Relaxed structures from a DFT study of these cases:
- bulk tetragonal (P4mm) BaTiO3; stress-free
- bulk fcc Pt; stress-free
- a shorted capacitor of tetragonal (P4mm) BaTiO3 (001) between Pt(001) electrodes; 17 cation planes thick, ending in BaO, fcc Pt strained to fit the film, abrupt single-domain model

They can include metastable forms, forms that only their symmetry keeps from distorting, and reference structures, such as a clean host or a free molecule. Many lattices were held, and may come from another functional. Learned potentials proposed many of the starting structures, and made any amorphous part.

A periodic stack of film and electrode (9 Ba, 25 O, 10 Pt and 8 Ti atoms), relaxed in r2SCAN+rVV10 with its third lattice vector free:
52
Lattice="3.9652 0 0 0 3.9652 0 0 0 46.1547" pbc="T T T"
Ba 0 0 0.057
O 1.983 0 1.934
O 0 1.983 1.934
Ti 1.983 1.983 2.064
O 1.983 1.983 3.887
Ba 0 0 4.048
O 1.983 0 5.993
O 0 1.983 5.993
Ti 1.983 1.983 6.152
O 1.983 1.983 7.973
Ba 0 0 8.122
O 1.983 0 10.066
O 0 1.983 10.066
Ti 1.983 1.983 10.225
O 1.983 1.983 12.046
Ba 0 0 12.197
O 1.983 0 14.143
O 0 1.983 14.143
Ti 1.983 1.983 14.302
O 1.983 1.983 16.124
Ba 0 0 16.276
O 1.983 0 18.225
O 0 1.983 18.225
Ti 1.983 1.983 18.385
O 1.983 1.983 20.207
Ba 0 0 20.357
O 1.983 0 22.305
O 0 1.983 22.305
Ti 1.983 1.983 22.464
O 1.983 1.983 24.286
Ba 0 0 24.436
O 1.983 0 26.384
O 0 1.983 26.384
Ti 1.983 1.983 26.541
O 1.983 1.983 28.361
Ba 0 0 28.519
O 1.983 0 30.494
O 0 1.983 30.494
Ti 1.983 1.983 30.643
O 1.983 1.983 32.434
Ba 0 0 32.618
Pt 1.983 1.983 35.747
Pt 0 0 35.776
Pt 1.983 0 37.675
Pt 0 1.983 37.675
Pt 0 0 39.63
Pt 1.983 1.983 39.592
Pt 1.983 0 41.55
Pt 0 1.983 41.55
Pt 0 0 43.318
Pt 1.983 1.983 43.765
O 1.983 1.983 45.858
